Relaxed point defects in WSi (P4/nmm)

Each is one defect in a periodic cell, named by the atoms that it adds and removes. Nearby atoms may have rearranged, and its site needn't be the most stable one. Unless it was free, the lattice is the bulk crystal's, which may come from another functional.

Ge in place of one Si atom (GeSi31W32), relaxed in r2SCAN:
64
Lattice="6.3363 6.3363 -5.5761 6.3363 -6.3363 -5.5761 -6.3363 -6.3363 -5.5761" pbc="T T T"
Si 3.961 -5.544 -13.24
Si 7.128 -2.377 -13.24
W 2.374 -7.129 -11.988
W 2.374 -3.96 -11.988
W 5.529 -3.945 -11.977
W 0.792 -8.713 -10.316
W 0.792 -5.544 -10.317
W 3.958 -5.544 -10.315
W 0.792 -2.376 -10.316
W 3.962 -2.378 -10.318
W 7.128 -2.374 -10.315
W 0.792 0.792 -10.334
W 3.96 0.792 -10.316
W 7.128 0.792 -10.317
W 10.297 0.792 -10.316
Si -0.808 -10.28 -9.073
Si -0.791 -7.128 -9.06
Si 2.375 -7.128 -9.06
Si -0.791 -3.961 -9.06
Si 2.375 -3.961 -9.06
Si 5.545 -3.961 -9.061
Si -0.808 -0.808 -9.073
Si 2.392 -0.808 -9.073
Si 5.545 -0.791 -9.06
Si 8.712 -0.791 -9.06
Si 5.545 2.375 -9.06
Si 8.712 2.375 -9.06
Si -2.38 -8.708 -7.668
Si -2.376 -5.544 -7.668
Si 0.792 -5.544 -7.667
Si 3.96 -5.544 -7.668
Si -2.38 -2.38 -7.668
Si 0.792 -2.376 -7.664
Si 3.965 -2.38 -7.668
Si 7.128 -2.376 -7.668
Ge 0.792 0.792 -7.67
Si 3.96 0.792 -7.664
Si 7.128 0.792 -7.667
W -3.961 -7.128 -6.413
W -0.793 -7.126 -6.412
W 2.377 -7.126 -6.412
W -3.961 -3.961 -6.413
W -0.793 -3.962 -6.412
W 2.377 -3.962 -6.412
W 5.545 -3.961 -6.413
W -0.807 -0.807 -6.401
W 2.391 -0.807 -6.401
W 5.546 -0.793 -6.412
W 2.391 2.391 -6.401
W 5.546 2.377 -6.412
W -2.375 -2.375 -4.742
W 0.792 -2.378 -4.738
W 3.959 -2.375 -4.742
W 0.792 0.792 -4.735
W 3.962 0.792 -4.738
W 3.959 3.959 -4.742
Si -3.944 -3.944 -3.497
Si -0.791 -0.791 -3.485
Si 2.375 -0.791 -3.485
Si 2.375 2.375 -3.485
Si -2.372 -2.372 -2.092
Si 0.792 -2.376 -2.092
Si 0.792 0.792 -2.095
W -0.791 -0.791 -0.837
